Relaxed structures from a DFT study of interstitial B at the coincidence interface of RhAl(110) with O-terminated α-quartz SiO2(0001)

They can include metastable forms and reference structures, such as a clean host or a free molecule. Learned potentials proposed many of the starting structures, and made any amorphous part.

A periodic cell (Al61BO72Rh61Si30), relaxed in r2SCAN with the first 38 atoms held:
225
Lattice="0 8.4245 0 -14.8926 0 0 0.5693 0.2004 23.4122" pbc="T T T"
Al -10.177 3.389 0.026
Al -4.3 7.672 0.021
Rh -2.67 1.131 0.125
Al -13.15 7.569 0.123
Rh -14.691 1.071 0.217
Rh -8.863 1.084 0.192
Rh -11.723 1.167 0.22
Rh -5.828 1.233 0.186
Rh -11.788 5.259 0.218
Rh -14.634 5.407 0.199
Rh -8.808 5.444 0.193
Rh -5.75 5.397 0.224
Rh -2.781 5.425 0.198
Si -7.641 7.001 20.704
Si -2.621 7.114 20.727
Si -10.2 2.523 20.787
Si -0.187 2.791 20.788
Si -5.125 2.963 20.756
Si -12.622 6.789 20.821
O -1.437 8.027 21.31
O -3.936 3.695 21.536
O -11.61 2.44 21.59
O -14.025 6.661 21.62
O -8.972 6.839 21.62
O -6.437 7.47 21.654
O -1.427 2.673 21.831
O -6.325 2.757 21.832
O -9.073 2.814 21.922
O -14.063 3.468 21.922
O -3.625 6.866 21.979
O -11.574 7.216 22.04
Al -0.347 7.653 22.608
Al -12.498 3.417 22.828
Al -9.851 7.687 22.899
Al -3.614 3.521 23.243
Al -6.742 3.625 23.315
Al -0.682 3.595 23.274
Al -6.664 7.776 23.361
Al -7.282 1.249 2.125
Al -1.285 1.231 2.14
Al -4.252 1.259 2.075
Rh -2.768 3.332 2.11
Rh -14.697 3.358 2.129
Rh -8.724 3.363 2.148
Rh -5.758 3.359 2.144
Al -7.257 5.471 2.121
Al -4.261 5.456 2.147
Al -1.297 5.461 2.115
Rh -5.756 7.584 2.15
Al -10.236 1.241 2.166
Al -13.214 1.253 2.166
Rh -11.719 3.338 2.181
Al -13.206 5.441 2.191
Al -10.24 5.467 2.16
Rh -14.708 7.532 2.188
Rh -11.695 7.558 2.179
Rh -8.74 7.57 2.173
Rh -2.786 7.587 2.16
Rh -5.755 1.245 4.225
Rh -2.775 1.258 4.245
Al -13.221 3.349 4.218
Al -4.265 3.347 4.179
Al -1.283 3.35 4.187
Al -10.24 3.358 4.209
Al -7.235 3.358 4.209
Rh -2.776 5.45 4.241
Rh -5.758 5.466 4.242
Al -13.213 7.561 4.211
Al -10.222 7.563 4.228
Al -7.262 7.566 4.192
Al -4.252 7.568 4.191
Al -1.299 7.559 4.222
Rh -14.699 1.242 4.258
Rh -11.727 1.25 4.273
Rh -8.745 1.269 4.255
Rh -14.704 5.457 4.276
Rh -11.721 5.465 4.276
Rh -8.737 5.455 4.256
Al -7.242 1.248 6.316
Al -4.249 1.244 6.309
Al -10.259 1.252 6.34
Rh -14.707 3.352 6.331
Rh -11.734 3.366 6.328
Rh -8.752 3.368 6.319
Rh -5.746 3.352 6.297
Rh -2.782 3.352 6.304
Al -4.263 5.444 6.343
Al -7.25 5.453 6.348
Rh -5.763 7.547 6.289
Rh -14.697 7.567 6.33
Rh -11.729 7.57 6.333
Rh -8.744 7.567 6.305
Rh -2.779 7.556 6.319
Al -13.217 1.248 6.376
Al -1.294 1.244 6.373
Al -13.218 5.463 6.38
Al -10.238 5.463 6.364
Al -1.296 5.453 6.373
Rh -8.765 1.253 8.345
Rh -5.729 1.252 8.326
Rh -14.681 1.238 8.443
Rh -2.799 1.242 8.406
Rh -11.717 1.267 8.421
Al -7.246 3.341 8.366
Al -1.335 3.329 8.438
Al -13.228 3.36 8.443
Al -10.255 3.357 8.434
Rh -5.757 5.396 8.439
Rh -2.795 5.442 8.406
Rh -8.751 5.468 8.423
Rh 0.195 5.471 8.431
Al -7.248 7.539 8.38
Al -4.307 7.547 8.373
Al -10.258 7.576 8.428
Al -4.254 3.337 8.475
Rh -11.723 5.456 8.451
Al -13.217 7.57 8.464
Al -1.255 7.586 8.455
Al -7.213 1.179 10.303
Rh -2.811 7.464 10.349
Rh -8.759 7.597 10.341
Rh -5.767 7.647 10.334
Rh -11.734 3.27 10.4
Rh -8.645 3.31 10.407
Rh 0.103 3.381 10.359
Rh -11.743 7.579 10.388
Rh -2.817 3.415 10.495
Al -7.261 5.348 10.52
Rh 0.213 7.471 10.49
Rh -5.854 3.232 10.56
Rh -1.366 1.207 10.699
Al -10.252 1.297 10.694
Al -13.217 5.421 10.733
Al -10.181 5.444 10.694
Al -4.123 1.17 10.842
Al -13.293 1.257 10.776
Al -1.308 5.442 10.751
Al -4.296 5.475 10.773
O -7.005 6.388 11.92
B -7.368 2.747 12.002
O -9.603 0.49 12.15
O -12.577 4.525 12.164
O -10.38 5.834 12.41
O -13.411 1.574 12.497
Al -1.706 7.565 12.536
O -4.758 5.306 12.618
O -1.417 5.74 12.617
O -4.205 1.413 12.673
Al -4.488 3.386 12.77
O -2.728 3.531 13.007
O -0.104 7.967 13.032
O -7.694 2.057 13.094
Si -6.011 6.206 13.182
Si -11.439 4.963 13.261
Si -8.818 0.877 13.498
O -5.39 7.657 13.508
Si -13.966 0.624 13.652
Si -1.779 4.598 13.728
Si -4.318 0.343 13.866
O -10.638 3.736 13.955
O -2.86 7.894 14.08
O -8.035 8.066 14.135
O -5.343 3.4 14.255
O -0.452 3.914 14.337
O -12.726 8.266 14.348
O -12.208 5.7 14.471
O -6.911 5.773 14.467
O -9.816 1.393 14.631
O 0.126 1.395 14.834
O -2.49 5.419 14.945
O -4.66 1.081 15.236
Si -10.394 2.773 15.219
Si -7.747 6.939 15.256
Si -12.653 6.984 15.315
Si -0.356 2.772 15.49
Si -2.79 6.891 15.485
Si -5.331 2.546 15.577
O -9.133 6.454 15.931
O -11.794 2.469 15.952
O -14.099 6.727 15.995
O -6.835 2.344 16.118
O -1.837 2.578 16.112
O -4.234 6.936 16.142
O -9.313 3.33 16.292
O -6.799 7.535 16.413
O -1.659 7.486 16.44
O -11.602 7.239 16.503
O -14.216 3.219 16.65
O -4.37 3.211 16.698
Si -7.93 3.027 17.085
Si -10.13 7.006 17.093
Si -0.227 7.182 17.148
Si -12.719 2.927 17.184
Si -5.408 7.345 17.197
Si -2.885 2.987 17.278
O -7.376 4.437 17.637
O -9.624 8.436 17.631
O -12.117 4.275 17.827
O -5.081 0.329 17.904
O 0.252 8.509 17.928
O -2.422 4.375 17.956
O -0.374 5.998 18.223
O -12.697 1.774 18.317
O -8.144 2.028 18.335
O -10.202 5.972 18.34
O -5.499 6.148 18.265
O -2.906 1.792 18.365
Si -6.445 4.976 18.845
Si -8.862 0.696 18.875
Si -13.638 0.689 19.046
Si -3.993 0.779 19.012
Si -11.149 4.837 18.986
Si -1.342 4.968 18.993
O -5.55 3.777 19.428
O -3.264 7.842 19.45
O -0.412 3.772 19.548
O -7.819 8.076 19.5
O -10.244 3.695 19.663
O -12.726 7.947 19.698
O -9.911 1.12 20.038
O -7.361 5.556 20.032
O -12.113 5.432 20.149
O 0.423 1.415 20.227
O -2.077 5.677 20.224
O -4.7 1.473 20.267

A periodic cell (Al61O72Rh61Si30), relaxed in r2SCAN with the first 38 atoms held:
224
Lattice="0 8.4245 0 -14.8926 0 0 0.5693 0.2004 23.4122" pbc="T T T"
Al -10.177 3.389 0.026
Al -4.3 7.672 0.021
Rh -2.67 1.131 0.125
Al -13.15 7.569 0.123
Rh -14.691 1.071 0.217
Rh -8.863 1.084 0.192
Rh -11.723 1.167 0.22
Rh -5.828 1.233 0.186
Rh -11.788 5.259 0.218
Rh -14.634 5.407 0.199
Rh -8.808 5.444 0.193
Rh -5.75 5.397 0.224
Rh -2.781 5.425 0.198
Si -7.641 7.001 20.704
Si -2.621 7.114 20.727
Si -10.2 2.523 20.787
Si -0.187 2.791 20.788
Si -5.125 2.963 20.756
Si -12.622 6.789 20.821
O -1.437 8.027 21.31
O -3.936 3.695 21.536
O -11.61 2.44 21.59
O -14.025 6.661 21.62
O -8.972 6.839 21.62
O -6.437 7.47 21.654
O -1.427 2.673 21.831
O -6.325 2.757 21.832
O -9.073 2.814 21.922
O -14.063 3.468 21.922
O -3.625 6.866 21.979
O -11.574 7.216 22.04
Al -0.347 7.653 22.608
Al -12.498 3.417 22.828
Al -9.851 7.687 22.899
Al -3.614 3.521 23.243
Al -6.742 3.625 23.315
Al -0.682 3.595 23.274
Al -6.664 7.776 23.361
Al -1.286 1.24 2.143
Al -7.279 1.257 2.132
Al -4.254 1.267 2.08
Rh -2.768 3.339 2.112
Rh -14.693 3.365 2.128
Rh -5.757 3.368 2.148
Al -7.255 5.479 2.124
Al -4.261 5.465 2.149
Al -1.295 5.47 2.114
Al -10.231 1.248 2.172
Al -13.207 1.26 2.171
Rh -11.712 3.346 2.184
Rh -8.721 3.371 2.156
Al -13.203 5.449 2.193
Al -10.236 5.475 2.164
Rh -14.705 7.541 2.19
Rh -11.688 7.566 2.182
Rh -8.735 7.578 2.18
Rh -5.756 7.592 2.154
Rh -2.786 7.595 2.162
Rh -5.756 1.261 4.238
Al -13.211 3.36 4.219
Al -10.232 3.367 4.219
Al -7.231 3.369 4.218
Al -4.269 3.359 4.188
Al -1.278 3.362 4.18
Rh -5.757 5.482 4.248
Rh -2.774 5.464 4.24
Al -13.204 7.575 4.213
Al -10.214 7.578 4.239
Al -7.259 7.582 4.205
Al -4.255 7.586 4.199
Al -1.299 7.573 4.223
Rh -14.694 1.254 4.257
Rh -11.713 1.262 4.284
Rh -8.737 1.28 4.273
Rh -2.779 1.272 4.251
Rh -14.7 5.47 4.274
Rh -11.714 5.477 4.279
Rh -8.732 5.469 4.267
Rh -14.7 3.37 6.322
Rh -11.719 3.378 6.333
Rh -8.741 3.381 6.336
Rh -5.752 3.371 6.316
Rh -2.773 3.368 6.292
Al -4.261 5.471 6.341
Rh -14.691 7.584 6.324
Rh -11.717 7.59 6.338
Rh -8.738 7.588 6.328
Rh -5.765 7.578 6.297
Rh -2.781 7.579 6.322
Al -13.207 1.264 6.373
Al -10.223 1.268 6.39
Al -7.238 1.267 6.365
Al -4.275 1.263 6.352
Al -1.292 1.26 6.366
Al -13.207 5.48 6.379
Al -10.232 5.48 6.37
Al -7.245 5.477 6.361
Al -1.293 5.474 6.37
Rh -14.678 1.258 8.429
Rh -11.717 1.285 8.429
Rh -8.734 1.256 8.442
Rh -5.752 1.259 8.398
Rh -2.785 1.262 8.412
Al -7.263 3.343 8.408
Al -13.22 3.382 8.431
Al -10.229 3.378 8.448
Al -4.214 3.364 8.408
Al -1.318 3.353 8.425
Rh -11.714 5.476 8.444
Rh -8.738 5.508 8.424
Rh -5.754 5.466 8.412
Rh -2.79 5.471 8.401
Rh 0.2 5.493 8.424
Al -7.25 7.592 8.423
Al -4.318 7.583 8.392
Al -1.249 7.606 8.447
Al -13.214 7.587 8.459
Al -10.247 7.597 8.451
Rh -5.659 3.324 10.349
Rh 0.123 3.402 10.348
Rh -2.798 7.49 10.346
Rh -11.749 3.299 10.39
Rh -8.733 3.381 10.39
Rh -11.764 7.569 10.39
Rh -8.758 7.609 10.389
Rh -5.799 7.715 10.371
Rh -2.768 3.437 10.478
Al -7.245 5.338 10.479
Rh 0.206 7.486 10.489
Rh -1.348 1.237 10.699
Al -10.287 1.308 10.65
Al -13.214 5.444 10.735
Al -10.188 5.488 10.708
Al -1.3 5.458 10.75
Al -4.109 1.195 10.802
Al -13.297 1.279 10.753
Al -4.285 5.52 10.758
Al -7.166 1.388 10.912
O -7.038 6.335 11.91
O -9.842 0.37 12.098
O -12.601 4.528 12.161
O -10.384 5.807 12.432
O -13.383 1.562 12.48
Al -1.713 7.559 12.534
O -4.207 1.398 12.637
O -7.602 1.52 12.622
O -4.789 5.261 12.584
O -1.412 5.738 12.618
Al -4.447 3.364 12.744
O -2.706 3.52 13.022
O -0.097 7.97 12.984
Si -6.041 6.159 13.175
Si -8.812 0.713 13.327
Si -11.458 4.943 13.264
O -5.414 7.621 13.473
Si -13.951 0.61 13.627
Si -1.76 4.597 13.733
Si -4.346 0.317 13.825
O -10.672 3.704 13.936
O -8.229 7.827 14.056
O -2.877 7.877 14.053
O -5.396 3.333 14.167
O -0.427 3.92 14.334
O -12.726 8.243 14.332
O -9.645 1.43 14.503
O -12.228 5.674 14.477
O -6.888 5.702 14.483
O 0.123 1.383 14.795
O -2.48 5.417 14.945
O -4.665 1.056 15.199
Si -10.322 2.722 15.158
Si -7.785 6.85 15.244
Si -12.65 6.97 15.313
Si -5.332 2.528 15.52
Si -0.314 2.765 15.473
Si -2.797 6.892 15.473
O -11.692 2.364 15.945
O -9.114 6.348 16.014
O -14.097 6.732 16
O -6.808 2.331 16.12
O -1.778 2.584 16.132
O -4.242 6.931 16.125
O -9.278 3.317 16.249
O -6.81 7.543 16.335
O -1.662 7.499 16.418
O -11.585 7.225 16.487
O -14.124 3.189 16.591
O -4.335 3.22 16.596
Si -12.638 2.874 17.144
Si -7.917 3.012 17.068
Si -10.127 6.982 17.113
Si -0.238 7.183 17.142
Si -2.882 2.982 17.249
Si -5.439 7.345 17.156
O -7.38 4.42 17.639
O -9.617 8.423 17.618
O -12.057 4.23 17.797
O -5.107 0.316 17.89
O 0.241 8.502 17.936
O -2.45 4.363 17.964
O -0.402 5.988 18.202
O -5.533 6.151 18.228
O -12.675 1.744 18.301
O -2.941 1.778 18.324
O -8.147 2.019 18.321
O -10.231 5.998 18.394
Si -6.451 4.973 18.838
Si -8.866 0.691 18.865
Si -13.634 0.685 19.04
Si -4.016 0.769 18.994
Si -11.158 4.828 18.994
Si -1.36 4.96 18.988
O -5.541 3.788 19.428
O -0.424 3.768 19.546
O -3.275 7.843 19.453
O -7.823 8.076 19.502
O -10.239 3.707 19.682
O -12.726 7.944 19.699
O -9.914 1.124 20.029
O -7.359 5.557 20.032
O -12.151 5.417 20.141
O 0.435 1.422 20.221
O -2.08 5.677 20.223
O -4.709 1.475 20.253

A slab (Al61BO72Rh61Si30, net moment 1.5 μB), relaxed in r2SCAN with the first 38 atoms held:
225
Lattice="0 8.4245 0 -14.8926 0 0 0 0 36.87" pbc="T T F"
Si -5.125 2.963 15.341
Si -7.641 7.001 15.289
Si -2.621 7.114 15.312
Si -10.2 2.523 15.372
Si -0.187 2.791 15.373
Si -12.622 6.789 15.406
O -1.437 8.027 15.895
O -3.936 3.695 16.121
O -11.61 2.44 16.175
O -14.025 6.661 16.205
O -8.972 6.839 16.205
O -6.437 7.47 16.239
O -1.427 2.673 16.416
O -6.325 2.757 16.416
O -9.073 2.814 16.507
O -14.063 3.468 16.507
O -3.625 6.866 16.564
O -11.574 7.216 16.624
Al -0.347 7.653 17.193
Al -12.498 3.417 17.413
Al -9.851 7.687 17.483
Al -3.614 3.521 17.828
Al -6.742 3.625 17.899
Al -0.682 3.595 17.859
Al -6.664 7.776 17.946
Al -9.608 3.59 18.023
Al -3.731 7.873 18.018
Rh -2.101 1.332 18.122
Al -12.581 7.77 18.12
Rh -14.122 1.272 18.214
Rh -8.294 1.284 18.189
Rh -11.154 1.368 18.217
Rh -5.258 1.433 18.183
Rh -11.219 5.459 18.215
Rh -14.065 5.607 18.196
Rh -8.239 5.644 18.19
Rh -5.18 5.597 18.221
Rh -2.212 5.625 18.195
O -3.405 2.279 5.928
O -11.27 5.49 6.311
O -11.961 4.365 6.491
O -3.758 1.029 6.612
O -8.468 1.504 6.644
O -5.588 5.42 6.701
O -14.214 0.952 6.812
B -2.759 3.067 6.807
O -2.138 4.277 6.782
O -7.494 2.242 7.699
Si -8.471 1.045 8.198
Si -13.557 1.135 8.25
O -12.827 2.643 8.235
O -2.686 2.612 8.169
Si -12.1 4.097 8.161
Si -3.532 1.092 8.264
Si -5.51 5.443 8.336
Si -1.837 4.249 8.408
O -4.423 6.572 8.636
O -7.924 8.046 8.634
O -12.707 8.212 8.684
O -10.645 3.88 8.833
O -12.707 5.458 8.808
O -2.707 8.292 8.806
O -0.42 3.75 8.921
O -5.1 3.956 8.873
O -6.943 5.688 9.072
O -9.71 1.4 9.159
O -4.797 1.403 9.196
O -2.373 5.413 9.291
O -14.634 1.275 9.494
Si -12.739 6.882 9.636
Si -3.044 6.917 9.726
Si -7.639 6.942 9.784
Si -10.293 2.716 9.894
Si -5.266 2.773 9.942
Si -0.248 2.649 10.132
O -6.752 2.529 10.518
O -8.991 6.477 10.524
O -14.068 6.824 10.528
O -11.621 2.276 10.702
O -11.505 6.996 10.685
O -1.712 2.504 10.796
O -1.723 7.301 10.784
O -9.229 3.298 10.94
O -6.682 7.597 10.902
O -4.081 6.906 10.995
O -4.256 3.092 11.162
O -14.079 3.21 11.197
Si -10.147 6.96 11.535
Si -7.817 3.003 11.644
Si -0.36 7.156 11.568
Si -12.644 2.818 11.819
Si -5.365 7.371 11.801
Si -2.832 2.929 11.887
O -9.764 8.408 12.175
O -7.347 4.391 12.294
O -14.811 0.033 12.497
O -5.111 0.39 12.496
O -12.088 4.166 12.481
O -2.449 4.325 12.577
O -0.395 5.958 12.684
O -8.017 1.866 12.777
O -10.266 5.969 12.826
O -12.776 1.666 12.925
O -5.606 6.237 12.93
O -2.9 1.774 13.006
Si -8.892 0.645 13.369
Si -6.447 4.995 13.483
Si -1.331 4.98 13.535
Si -13.782 0.607 13.597
Si -4.017 0.777 13.61
Si -11.126 4.835 13.572
O -5.512 3.802 14.025
O -7.892 8.004 14.046
O -0.399 3.795 14.15
O -3.315 7.835 14.068
O -10.192 3.739 14.295
O -12.821 7.902 14.265
O -9.883 1.164 14.559
O -7.363 5.516 14.703
O -14.528 1.39 14.816
O -12.073 5.439 14.754
O -2.04 5.701 14.79
O -4.712 1.468 14.883
Al -0.718 1.442 20.141
Al -6.706 1.459 20.131
Al -3.685 1.47 20.08
Rh -2.199 3.54 20.117
Rh -14.126 3.569 20.135
Al -6.683 5.681 20.123
Al -3.691 5.666 20.148
Al -0.728 5.673 20.113
Al -9.66 1.449 20.17
Al -12.638 1.462 20.166
Rh -11.141 3.545 20.185
Rh -8.148 3.574 20.157
Rh -5.184 3.568 20.158
Al -12.631 5.65 20.188
Al -9.666 5.676 20.159
Rh -14.135 7.743 20.189
Rh -11.118 7.768 20.184
Rh -8.162 7.779 20.183
Rh -5.186 7.796 20.161
Rh -2.221 7.799 20.171
Al -12.636 3.561 22.226
Al -9.661 3.567 22.226
Al -6.66 3.571 22.226
Al -3.695 3.565 22.209
Al -0.712 3.565 22.196
Rh -2.207 5.666 22.248
Al -12.633 7.776 22.218
Al -9.638 7.78 22.245
Al -6.684 7.787 22.221
Al -3.688 7.791 22.214
Al -0.727 7.777 22.228
Rh -14.122 1.457 22.255
Rh -11.144 1.46 22.287
Rh -8.165 1.48 22.271
Rh -5.181 1.465 22.255
Rh -2.21 1.48 22.262
Rh -14.129 5.672 22.27
Rh -11.139 5.676 22.277
Rh -8.159 5.671 22.27
Rh -5.186 5.69 22.259
Al -0.717 1.468 24.346
Rh -14.12 3.574 24.333
Rh -8.168 3.575 24.346
Rh -5.186 3.579 24.34
Rh -2.205 3.583 24.339
Al -3.697 5.677 24.346
Rh -14.12 7.786 24.333
Rh -11.138 7.784 24.349
Rh -8.161 7.794 24.35
Rh -5.19 7.789 24.35
Rh -2.213 7.784 24.337
Al -12.64 1.468 24.372
Al -9.659 1.471 24.371
Al -6.666 1.473 24.356
Al -3.691 1.475 24.365
Rh -11.142 3.578 24.354
Al -12.633 5.678 24.354
Al -9.647 5.679 24.363
Al -6.681 5.681 24.355
Al -0.718 5.68 24.355
Rh -14.131 1.454 26.422
Rh -11.144 1.471 26.433
Rh -8.165 1.469 26.421
Rh -5.188 1.502 26.435
Rh -2.184 1.476 26.423
Rh -14.107 5.695 26.4
Rh -11.138 5.678 26.421
Rh -8.166 5.684 26.421
Rh -5.197 5.654 26.42
Rh -2.216 5.674 26.412
Al -3.72 7.795 26.45
Al -12.639 3.573 26.479
Al -9.654 3.575 26.491
Al -6.706 3.576 26.47
Al -3.693 3.572 26.48
Al -0.691 3.563 26.465
Al -12.611 7.792 26.458
Al -9.656 7.787 26.486
Al -6.678 7.79 26.481
Al -0.712 7.802 26.472
Rh -11.15 3.555 28.48
Rh -8.161 3.574 28.487
Rh -14.122 3.667 28.46
Rh -2.216 3.658 28.521
Rh -14.098 7.687 28.474
Rh -2.209 7.698 28.466
Rh -11.147 7.796 28.477
Rh -8.167 7.786 28.478
Rh -5.2 7.801 28.459
Al -3.578 1.399 28.555
Al -12.767 1.473 28.639
Al -9.655 1.466 28.629
Al -6.695 1.46 28.648
Rh -5.2 3.559 28.551
Al -12.594 5.666 28.644
Al -9.665 5.677 28.631
Al -6.686 5.69 28.65
Al -3.739 5.739 28.561
Al -0.702 5.667 28.603
Rh -0.672 1.499 28.839
Al -0.712 8.131 30.34
Al -3.68 3.571 30.366

A slab (Al61O72Rh61Si30, net moment 3.6 μB), relaxed in r2SCAN with the first 38 atoms held:
224
Lattice="0 8.4245 0 -14.8926 0 0 0 0 36.87" pbc="T T F"
Si -5.125 2.963 15.341
Si -7.641 7.001 15.289
Si -2.621 7.114 15.312
Si -10.2 2.523 15.372
Si -0.187 2.791 15.373
Si -12.622 6.789 15.406
O -1.437 8.027 15.895
O -3.936 3.695 16.121
O -11.61 2.44 16.175
O -14.025 6.661 16.205
O -8.972 6.839 16.205
O -6.437 7.47 16.239
O -1.427 2.673 16.416
O -6.325 2.757 16.416
O -9.073 2.814 16.507
O -14.063 3.468 16.507
O -3.625 6.866 16.564
O -11.574 7.216 16.624
Al -0.347 7.653 17.193
Al -12.498 3.417 17.413
Al -9.851 7.687 17.483
Al -3.614 3.521 17.828
Al -6.742 3.625 17.899
Al -0.682 3.595 17.859
Al -6.664 7.776 17.946
Al -9.608 3.59 18.023
Al -3.731 7.873 18.018
Rh -2.101 1.332 18.122
Al -12.581 7.77 18.12
Rh -14.122 1.272 18.214
Rh -8.294 1.284 18.189
Rh -11.154 1.368 18.217
Rh -5.258 1.433 18.183
Rh -11.219 5.459 18.215
Rh -14.065 5.607 18.196
Rh -8.239 5.644 18.19
Rh -5.18 5.597 18.221
Rh -2.212 5.625 18.195
O -4.591 1.869 6.157
O -11.273 5.512 6.291
O -11.94 4.386 6.495
O -8.484 1.501 6.628
O -3.922 0.92 6.7
O -5.669 5.409 6.684
O -14.065 0.915 6.807
O -1.878 4.7 6.805
O -7.497 2.25 7.649
Si -8.468 1.065 8.191
O -12.828 2.671 8.208
Si -12.099 4.13 8.17
Si -13.507 1.167 8.324
O -2.656 2.65 8.276
Si -1.928 4.138 8.34
Si -5.522 5.463 8.313
Si -3.43 1.236 8.367
O -4.451 6.614 8.573
O -7.931 8.074 8.645
O -12.687 8.227 8.699
O -12.703 5.49 8.8
O -2.689 8.325 8.785
O -10.655 3.905 8.854
O -5.134 4.001 8.912
O -0.476 3.767 8.98
O -9.709 1.436 9.142
O -6.96 5.714 9.054
O -4.783 1.439 9.218
O -2.45 5.367 9.229
O -14.629 1.298 9.494
Si -3.051 6.893 9.642
Si -12.732 6.891 9.659
Si -7.635 6.959 9.784
Si -10.292 2.733 9.905
Si -5.255 2.804 9.959
Si -0.283 2.672 10.148
O -6.749 2.537 10.53
O -8.986 6.487 10.528
O -14.047 6.847 10.552
O -11.628 2.273 10.691
O -11.491 7.005 10.691
O -1.716 7.25 10.737
O -1.678 2.428 10.914
O -4.079 6.924 10.936
O -6.685 7.608 10.911
O -9.233 3.302 10.959
O -4.252 3.105 11.193
O -14.072 3.213 11.194
Si -10.134 6.965 11.543
Si -0.379 7.149 11.558
Si -7.811 3.01 11.651
Si -12.65 2.812 11.817
Si -5.343 7.373 11.772
Si -2.833 2.929 11.922
O -9.759 8.415 12.182
O -7.349 4.401 12.302
O -14.838 0.03 12.501
O -5.102 0.385 12.494
O -12.074 4.151 12.486
O -2.452 4.338 12.592
O -0.392 5.963 12.691
O -8.016 1.878 12.792
O -10.265 5.973 12.833
O -12.781 1.651 12.917
O -5.58 6.235 12.907
O -2.928 1.81 13.079
Si -8.887 0.653 13.373
Si -6.428 5.005 13.472
Si -1.328 4.985 13.538
Si -13.797 0.6 13.589
Si -4.035 0.777 13.627
Si -11.122 4.835 13.573
O -5.506 3.806 14.028
O -3.322 7.836 14.078
O -7.891 8.011 14.054
O -0.393 3.802 14.158
O -10.186 3.745 14.305
O -12.832 7.898 14.265
O -9.884 1.163 14.565
O -7.344 5.525 14.699
O -14.526 1.39 14.82
O -12.07 5.438 14.758
O -2.03 5.703 14.803
O -4.746 1.451 14.905
Al -0.717 1.441 20.141
Al -6.706 1.458 20.131
Al -3.685 1.469 20.08
Rh -2.199 3.539 20.117
Rh -14.126 3.569 20.135
Al -6.683 5.68 20.123
Al -3.691 5.665 20.148
Al -0.728 5.672 20.113
Al -9.66 1.448 20.169
Al -12.638 1.461 20.165
Rh -11.141 3.544 20.185
Rh -8.148 3.574 20.157
Rh -5.184 3.568 20.158
Al -12.63 5.65 20.188
Al -9.666 5.676 20.158
Rh -14.135 7.742 20.189
Rh -11.117 7.768 20.184
Rh -8.161 7.778 20.183
Rh -5.185 7.795 20.161
Rh -2.22 7.798 20.171
Al -12.636 3.561 22.226
Al -9.661 3.566 22.225
Al -6.66 3.571 22.226
Al -3.694 3.565 22.209
Al -0.711 3.565 22.196
Rh -2.207 5.665 22.247
Al -12.633 7.775 22.218
Al -9.638 7.779 22.245
Al -6.684 7.786 22.221
Al -3.688 7.79 22.214
Al -0.727 7.776 22.228
Rh -14.122 1.457 22.255
Rh -11.144 1.459 22.287
Rh -8.164 1.48 22.271
Rh -5.181 1.464 22.255
Rh -2.21 1.479 22.262
Rh -14.129 5.671 22.27
Rh -11.139 5.675 22.277
Rh -8.159 5.671 22.27
Rh -5.186 5.689 22.259
Al -0.716 1.467 24.346
Rh -14.12 3.573 24.333
Rh -8.168 3.574 24.346
Rh -5.186 3.579 24.34
Rh -2.204 3.582 24.339
Al -3.697 5.676 24.346
Rh -14.12 7.786 24.333
Rh -11.138 7.784 24.349
Rh -8.161 7.794 24.35
Rh -5.189 7.789 24.349
Rh -2.212 7.783 24.337
Al -12.64 1.467 24.372
Al -9.659 1.47 24.371
Al -6.666 1.472 24.356
Al -3.69 1.475 24.364
Rh -11.142 3.577 24.354
Al -12.632 5.678 24.354
Al -9.647 5.678 24.363
Al -6.68 5.681 24.354
Al -0.718 5.679 24.355
Rh -14.13 1.453 26.422
Rh -11.144 1.47 26.433
Rh -8.165 1.468 26.421
Rh -5.188 1.501 26.435
Rh -2.184 1.475 26.423
Rh -14.106 5.694 26.4
Rh -11.137 5.677 26.421
Rh -8.166 5.683 26.421
Rh -5.197 5.653 26.419
Rh -2.215 5.673 26.411
Al -3.719 7.794 26.45
Al -12.638 3.572 26.479
Al -9.654 3.574 26.491
Al -6.706 3.575 26.47
Al -3.693 3.571 26.48
Al -0.691 3.563 26.465
Al -12.61 7.791 26.458
Al -9.656 7.786 26.486
Al -6.678 7.789 26.481
Al -0.711 7.801 26.472
Rh -11.15 3.554 28.48
Rh -8.161 3.573 28.487
Rh -14.122 3.666 28.46
Rh -2.215 3.657 28.52
Rh -14.098 7.687 28.474
Rh -2.209 7.697 28.466
Rh -11.147 7.795 28.476
Rh -8.167 7.786 28.478
Rh -5.2 7.8 28.459
Al -3.577 1.399 28.554
Al -12.766 1.472 28.639
Al -9.655 1.465 28.629
Al -6.695 1.459 28.648
Rh -5.199 3.558 28.551
Al -12.594 5.665 28.644
Al -9.664 5.676 28.631
Al -6.685 5.689 28.649
Al -3.739 5.738 28.561
Al -0.701 5.666 28.603
Rh -0.671 1.498 28.839
Al -0.712 8.13 30.34
Al -3.68 3.57 30.366
